Relaxed structures from a DFT study of B on Si's site next to a vacancy of Si in SiGe (F-43m)

They can include metastable forms and reference structures, such as a clean host or a free molecule. Learned potentials proposed many of the starting structures, and made any amorphous part.

A periodic cell (BGe128Si126, charge -1, net moment 2 μB), relaxed in r2SCAN:
255
Lattice="-11.0935 11.0935 11.0935 11.0935 -11.0935 11.0935 11.0935 11.0935 -11.0935" pbc="T T T"
Ge 8.318 8.321 -8.318
Ge 11.089 11.092 -8.315
Si 6.93 9.708 -6.928
Si 12.483 9.701 -6.938
Si 9.698 12.479 -6.925
Ge 11.091 8.319 -5.551
Ge 8.316 5.551 -5.549
Ge 5.54 8.33 -5.535
Ge 8.305 11.098 -5.53
Ge 5.541 13.871 -5.536
Si 4.159 4.162 -4.159
Si 9.71 4.166 -4.168
Si 6.93 6.937 -4.157
Si 12.485 6.915 -4.188
Si 9.703 9.706 -4.158
Si 4.156 9.721 -4.139
Si 6.911 12.483 -4.13
Si 4.156 15.25 -4.14
Ge 2.772 2.773 -2.773
Ge 16.636 5.544 -2.785
Ge 5.541 5.552 -2.771
Ge 11.095 5.55 -2.779
Ge 8.31 8.328 -2.767
Ge 13.865 8.309 -2.789
Ge 11.087 11.095 -2.771
Ge 2.764 8.348 -2.747
Ge 5.508 11.122 -2.719
Ge 2.773 13.868 -2.743
Ge 8.292 13.876 -2.744
Ge 5.542 16.637 -2.749
Ge 2.781 19.386 -2.744
Si 6.933 4.163 -1.39
Si 12.479 4.16 -1.39
Si 18.023 4.161 -1.393
Si 4.155 6.942 -1.383
Si 9.704 6.937 -1.389
Si 15.253 6.931 -1.393
Si 6.92 9.719 -1.379
Si 12.478 9.701 -1.395
Si 9.696 12.483 -1.381
Si 1.388 20.79 -1.381
Si 1.396 9.753 -1.344
Si 4.121 12.514 -1.292
Si 1.42 15.215 -1.292
Si 6.879 15.234 -1.329
Si 4.14 17.973 -1.329
Ge 5.547 2.772 -0.001
Ge 11.09 2.776 0
Ge 16.64 2.774 -0.002
Ge 13.866 5.547 -0.002
Ge 2.769 5.551 0.001
Ge 8.311 5.557 0
Ge 5.516 8.35 0.007
Ge 11.089 8.323 0
Ge 8.3 11.11 0.01
Ge 0.015 19.395 0.01
Ge 2.632 11.229 0.127
Ge 0.135 13.726 0.127
Ge 5.413 13.978 0.137
Ge 2.884 16.507 0.137
B 1.374 12.468 1.333
Si 1.384 1.385 1.386
Si 6.933 1.385 1.388
Si 12.481 1.388 1.387
Si 18.026 1.385 1.388
Si 4.158 4.161 1.387
Si 9.701 4.165 1.387
Si 15.259 4.167 1.388
Si 1.383 6.942 1.387
Si 12.478 6.934 1.388
Si 6.916 6.951 1.385
Si 9.698 9.714 1.387
Si -1.341 9.754 1.384
Si 4.106 9.756 1.371
Si 6.891 12.521 1.371
Si -1.338 15.201 1.371
Si 1.426 17.986 1.371
Si -1.381 20.793 1.387
Ge 0.137 11.231 2.647
Ge 5.422 16.517 2.622
Ge 2.473 13.567 2.721
Ge 13.865 -2.772 2.775
Ge 5.543 -0.005 2.771
Ge 11.091 -0.002 2.775
Ge 16.638 0.001 2.777
Ge -2.776 2.774 2.776
Ge 2.772 2.772 2.777
Ge 8.32 2.772 2.775
Ge 13.87 2.777 2.777
Ge -0.001 5.55 2.772
Ge 5.548 5.548 2.776
Ge 11.094 5.545 2.777
Ge 2.778 8.329 2.77
Ge 8.32 8.319 2.775
Ge -2.743 8.351 2.769
Ge 5.55 11.086 2.755
Ge 11.091 11.091 2.778
Ge -2.766 13.872 2.77
Ge 8.304 13.865 2.772
Ge -0.009 16.644 2.754
Ge 2.771 19.398 2.772
Si 1.378 9.748 4.108
Si -1.346 12.473 4.108
Si 4.142 12.489 4.095
Si 1.395 15.237 4.095
Si 6.887 15.28 4.099
Si 4.186 17.982 4.099
Si 15.253 -4.156 4.165
Si 6.93 -1.394 4.158
Si 12.479 -1.385 4.165
Si 4.164 1.385 4.164
Si 9.708 1.387 4.165
Si 15.252 1.388 4.167
Si -4.162 4.161 4.166
Si 1.381 4.161 4.163
Si 6.937 4.16 4.165
Si 12.48 4.16 4.167
Si -1.387 6.939 4.159
Si 4.157 6.935 4.158
Si 9.707 6.931 4.166
Si -4.155 9.707 4.159
Si 6.93 9.708 4.155
Si 12.478 9.699 4.169
Si 9.7 12.484 4.155
Si -4.159 15.251 4.158
Si -1.387 18.025 4.155
Ge 5.536 -2.795 5.523
Ge 11.088 -2.775 5.547
Ge 2.771 -0.003 5.546
Ge 8.318 -0.004 5.547
Ge 2.773 5.547 5.546
Ge 0.005 8.346 5.519
Ge 5.55 8.317 5.545
Ge -2.748 11.099 5.519
Ge 2.767 11.092 5.528
Ge 8.318 11.092 5.543
Ge -5.547 13.868 5.546
Ge -0.003 13.861 5.528
Ge 5.527 13.88 5.502
Ge 2.785 16.621 5.502
Ge 13.863 -5.538 5.555
Ge 13.862 0.004 5.557
Ge -0.01 2.775 5.555
Ge 5.554 2.771 5.555
Ge 11.097 2.77 5.557
Ge 8.329 5.541 5.558
Ge 13.87 5.542 5.558
Ge -2.776 5.552 5.551
Ge -5.543 8.318 5.551
Ge 11.097 8.306 5.564
Si 6.93 -4.163 6.92
Si 12.479 -4.144 6.948
Si 4.162 -1.396 6.922
Si 9.707 -1.385 6.936
Si 1.383 1.386 6.935
Si 6.949 1.387 6.948
Si -1.402 4.161 6.947
Si 4.161 4.16 6.935
Si -4.167 6.927 6.946
Si 1.384 6.948 6.917
Si 6.936 6.931 6.936
Si -6.934 9.692 6.947
Si -1.386 9.709 6.925
Si 4.165 9.711 6.925
Si 9.705 9.704 6.935
Si -4.147 12.478 6.917
Si 1.39 12.484 6.92
Si 6.914 12.486 6.905
Si 4.155 15.249 6.917
Si 12.483 1.39 6.953
Si 9.72 4.157 6.954
Si 12.482 6.912 6.963
Ge 11.087 -5.545 8.316
Ge 8.316 -2.777 8.314
Ge 5.547 -0.006 8.316
Ge 11.09 -0.002 8.331
Ge 2.772 2.773 8.321
Ge 8.347 2.766 8.347
Ge 5.551 5.542 8.323
Ge -0.003 5.557 8.313
Ge -2.773 8.321 8.318
Ge 2.772 8.324 8.313
Ge 8.327 8.311 8.326
Ge -5.538 11.091 8.313
Ge 0.001 11.095 8.313
Ge 5.549 11.096 8.314
Ge 11.094 11.088 8.323
Ge -2.77 13.866 8.313
Ge 2.773 13.868 8.314
Ge 8.308 13.866 8.304
Ge 11.121 5.509 8.374
Si 12.476 -6.932 9.705
Si 9.705 -4.157 9.706
Si 6.935 -1.387 9.706
Si 4.16 1.384 9.705
Si 9.752 1.397 9.75
Si 1.383 4.164 9.703
Si 6.941 4.156 9.71
Si -1.394 6.93 9.708
Si 4.162 6.934 9.703
Si 9.718 6.921 9.715
Si -4.165 9.7 9.708
Si 1.385 9.707 9.704
Si 6.936 9.705 9.704
Si -6.931 12.477 9.703
Si -1.387 12.48 9.704
Si 4.159 12.48 9.703
Si 9.699 12.479 9.699
Ge 11.088 -8.321 11.09
Ge 8.319 -5.546 11.09
Ge 5.547 -2.774 11.09
Ge 11.093 -2.764 11.087
Ge 2.771 -0.004 11.09
Ge 8.329 0.001 11.087
Ge -0.006 2.777 11.094
Ge 5.55 2.77 11.095
Ge -2.791 5.548 11.094
Ge 2.771 5.548 11.092
Ge 8.349 5.517 11.1
Ge -5.547 8.303 11.094
Ge -0.005 8.319 11.092
Ge 5.556 8.312 11.094
Ge -8.317 11.089 11.094
Ge -2.776 11.09 11.091
Ge 2.775 11.092 11.093
Ge 8.322 11.09 11.094
Si 9.704 -6.933 12.48
Si 6.95 -4.143 12.479
Si 4.16 -1.388 12.48
Si 1.384 1.385 12.479
Si 6.941 1.384 12.48
Si -1.4 4.16 12.479
Si 4.16 4.159 12.48
Si -4.198 6.897 12.496
Si 1.384 6.934 12.481
Si 6.95 6.917 12.478
Si -6.934 9.695 12.479
Si -1.394 9.701 12.481
Si 4.164 9.702 12.481
Ge 5.557 -5.535 13.87
Ge 2.773 -2.775 13.87
Ge 5.549 0 13.865
Ge 2.771 2.773 13.87
Ge -0.006 5.544 13.864
Ge 5.547 5.549 13.869
Ge -2.79 8.304 13.861
Si 4.16 -4.161 15.26
Si 4.16 1.382 15.256
Si 1.384 4.165 15.257
Si -1.395 6.931 15.251
Ge 2.774 -0.009 16.649
Ge -0.004 2.772 16.639
Ge -2.796 5.537 16.617
Si 1.385 1.385 18.028
Si -1.397 4.163 18.015

A periodic cell (BGe128Si126, charge -2, net moment 1 μB), relaxed in r2SCAN:
255
Lattice="-11.0935 11.0935 11.0935 11.0935 -11.0935 11.0935 11.0935 11.0935 -11.0935" pbc="T T T"
Ge 8.32 8.319 -8.316
Ge 11.092 11.09 -8.314
Si 6.931 9.708 -6.927
Si 12.488 9.697 -6.94
Si 9.699 12.478 -6.924
Ge 11.094 8.316 -5.552
Ge 8.319 5.549 -5.547
Ge 5.54 8.33 -5.534
Ge 8.305 11.099 -5.526
Ge 5.542 13.872 -5.531
Si 4.16 4.161 -4.159
Si 6.932 6.936 -4.158
Si 12.495 6.906 -4.202
Si 9.705 9.704 -4.159
Si 4.156 9.72 -4.136
Si 6.91 12.484 -4.124
Si 4.156 15.251 -4.133
Ge 2.773 2.773 -2.772
Ge 11.098 5.548 -2.789
Ge 16.634 5.541 -2.795
Ge 5.542 5.552 -2.769
Ge 8.311 8.328 -2.767
Ge 13.865 8.306 -2.796
Ge 11.087 11.095 -2.77
Ge 2.762 8.347 -2.744
Ge 5.506 11.123 -2.714
Ge 2.773 13.867 -2.737
Ge 8.29 13.88 -2.737
Ge 5.544 16.638 -2.743
Ge 2.786 19.384 -2.737
Si 6.933 4.161 -1.39
Si 12.482 4.159 -1.397
Si 18.022 4.161 -1.398
Si 4.156 6.943 -1.382
Si 9.708 6.935 -1.394
Si 15.254 6.929 -1.398
Si 6.921 9.718 -1.377
Si 12.481 9.698 -1.398
Si 9.696 12.483 -1.379
Si 1.389 20.79 -1.379
Si 1.395 9.751 -1.339
Si 4.114 12.509 -1.283
Si 1.415 15.209 -1.283
Si 6.881 15.242 -1.317
Si 4.148 17.975 -1.317
Ge 2.778 -0.005 0.003
Ge 5.547 2.773 0
Ge 11.094 2.777 -0.004
Ge 16.639 2.774 -0.006
Ge 13.867 5.546 -0.006
Ge 2.768 5.552 0.003
Ge 8.313 5.557 -0.001
Ge 11.09 8.322 -0.001
Ge 5.514 8.352 0.011
Ge 8.3 11.111 0.013
Ge 0.016 19.394 0.013
Ge 2.617 11.232 0.136
Ge 0.137 13.711 0.136
Ge 5.422 13.964 0.137
Ge 2.87 16.516 0.137
Si 9.707 -1.386 1.391
Si 1.384 1.385 1.385
Si 6.934 1.384 1.388
Si 12.485 1.392 1.387
Si 18.026 1.387 1.386
Si 4.158 4.162 1.388
Si 9.703 4.165 1.386
Si 15.258 4.165 1.387
Si 1.383 6.945 1.387
Si 12.479 6.933 1.386
Si 6.918 6.951 1.384
Si -1.35 9.744 1.398
Si 9.699 9.713 1.387
Si 4.105 9.763 1.373
B 1.352 12.446 1.36
Si 6.894 12.516 1.383
Si -1.332 15.199 1.374
Si 1.422 17.988 1.383
Si -1.381 20.793 1.387
Ge 5.371 16.464 2.522
Ge 0.133 11.227 2.626
Ge 2.573 13.668 2.577
Ge 13.866 -2.771 2.775
Ge 5.546 -0.008 2.772
Ge 11.097 0.004 2.774
Ge 16.638 0.002 2.777
Ge -2.776 2.774 2.777
Ge 2.771 2.772 2.778
Ge 8.322 2.773 2.775
Ge 13.871 2.778 2.777
Ge 5.548 5.549 2.776
Ge 11.095 5.545 2.777
Ge -0.002 5.552 2.772
Ge -2.754 8.34 2.766
Ge 2.775 8.335 2.772
Ge 8.318 8.321 2.778
Ge 5.537 11.097 2.767
Ge 11.089 11.092 2.779
Ge -2.76 13.869 2.772
Ge 8.296 13.878 2.78
Ge 0.003 16.631 2.767
Ge 2.784 19.39 2.78
Si 1.375 9.759 4.106
Si -1.335 12.469 4.106
Si 4.108 12.519 4.068
Si 1.425 15.202 4.068
Si 6.863 15.313 4.072
Si 4.219 17.957 4.072
Si 9.699 -4.158 4.16
Si 15.254 -4.156 4.165
Si 6.935 -1.394 4.16
Si 12.481 -1.383 4.166
Si 4.164 1.384 4.163
Si 9.71 1.388 4.166
Si 15.253 1.389 4.17
Si -4.162 4.16 4.169
Si 1.38 4.162 4.164
Si 6.937 4.161 4.165
Si 12.482 4.16 4.17
Si -1.389 6.94 4.161
Si 4.156 6.939 4.156
Si 9.708 6.932 4.167
Si -4.154 9.706 4.161
Si 6.925 9.712 4.154
Si 12.478 9.699 4.169
Si 9.696 12.489 4.153
Si -4.155 15.25 4.156
Si -1.382 18.019 4.154
Ge 5.532 -2.802 5.512
Ge 11.09 -2.775 5.548
Ge 2.772 -0.005 5.546
Ge 8.318 -0.003 5.548
Ge 2.774 5.55 5.546
Ge 5.549 8.32 5.546
Ge 0.008 8.352 5.515
Ge -2.742 11.102 5.515
Ge 2.781 11.106 5.512
Ge 8.316 11.094 5.542
Ge -5.544 13.868 5.546
Ge 0.012 13.875 5.512
Ge 5.523 13.885 5.473
Ge 2.791 16.617 5.473
Ge 13.863 -5.539 5.555
Ge 13.863 0.005 5.56
Ge -0.01 2.775 5.557
Ge 5.554 2.77 5.555
Ge 11.098 2.77 5.56
Ge 8.329 5.541 5.56
Ge 13.871 5.543 5.562
Ge -2.775 5.552 5.554
Ge -5.542 8.319 5.554
Ge 11.099 8.305 5.567
Si 6.931 -4.162 6.914
Si 12.48 -4.144 6.949
Si 4.167 -1.4 6.917
Si 9.708 -1.385 6.937
Si 1.385 1.385 6.934
Si 6.948 1.387 6.949
Si 4.161 4.161 6.934
Si -4.167 6.927 6.95
Si 6.935 6.933 6.936
Si 1.383 6.95 6.916
Si -1.385 9.709 6.925
Si 4.156 9.716 6.919
Si 9.704 9.706 6.934
Si -4.144 12.477 6.916
Si 1.391 12.485 6.908
Si 6.905 12.496 6.892
Si 4.156 15.25 6.9
Si -1.378 15.25 6.919
Si 12.483 1.39 6.958
Si -1.403 4.161 6.951
Si 9.72 4.157 6.957
Si 12.483 6.911 6.969
Si -6.933 9.691 6.951
Ge 11.085 -5.547 8.314
Ge 8.314 -2.779 8.312
Ge 5.546 -0.008 8.314
Ge 11.089 -0.004 8.334
Ge 2.773 2.773 8.321
Ge 8.346 2.763 8.349
Ge 5.552 5.543 8.324
Ge -0.002 5.56 8.314
Ge -2.771 8.324 8.319
Ge 2.775 8.325 8.312
Ge 8.328 8.312 8.327
Ge -5.534 11.092 8.314
Ge 0.006 11.1 8.306
Ge 5.548 11.099 8.305
Ge 11.095 11.087 8.324
Ge -2.769 13.869 8.312
Ge 2.775 13.869 8.302
Ge 8.305 13.866 8.297
Ge 11.122 5.506 8.379
Si 12.476 -6.931 9.705
Si 9.705 -4.157 9.706
Si 6.936 -1.387 9.706
Si 4.162 1.383 9.705
Si 1.383 4.164 9.703
Si 6.942 4.157 9.712
Si -1.394 6.93 9.712
Si 4.161 6.934 9.704
Si 9.718 6.921 9.717
Si -4.164 9.7 9.712
Si 1.386 9.709 9.702
Si 6.934 9.709 9.7
Si -6.93 12.477 9.703
Si -1.385 12.48 9.702
Si 4.159 12.482 9.697
Si 9.697 12.481 9.696
Si 9.75 1.396 9.754
Ge 11.087 -8.321 11.089
Ge 8.316 -5.547 11.088
Ge 5.546 -2.777 11.088
Ge 11.086 -2.763 11.09
Ge 2.772 -0.005 11.089
Ge 8.329 -0.007 11.09
Ge -0.006 2.779 11.097
Ge 5.551 2.769 11.096
Ge 2.772 5.548 11.094
Ge 8.352 5.515 11.105
Ge -2.793 5.563 11.106
Ge -5.531 8.301 11.106
Ge -0.002 8.323 11.091
Ge 5.556 8.313 11.092
Ge -2.771 11.092 11.091
Ge 2.777 11.094 11.09
Ge 8.322 11.09 11.093
Si 9.703 -6.932 12.48
Si 6.943 -4.15 12.481
Si 4.161 -1.39 12.48
Si 1.384 1.384 12.479
Si 6.945 1.384 12.481
Si -1.403 4.162 12.48
Si 4.161 4.158 12.482
Si -4.196 6.898 12.532
Si 1.383 6.934 12.481
Si 6.95 6.918 12.478
Si -6.932 9.691 12.48
Si 4.164 9.704 12.479
Ge 5.553 -5.54 13.869
Ge 2.774 -2.775 13.87
Ge 5.551 -0.001 13.866
Ge 2.772 2.771 13.871
Ge -0.008 5.546 13.865
Ge 5.549 5.548 13.87
Ge -2.779 8.315 13.858
Si 4.16 -4.161 15.262
Si 4.161 1.38 15.257
Si 1.383 4.165 15.256
Ge -0.005 2.772 16.64
Ge -2.803 5.533 16.606
Ge 2.775 -0.01 16.651
Si 1.384 1.385 18.028
Si -1.401 4.167 18.01
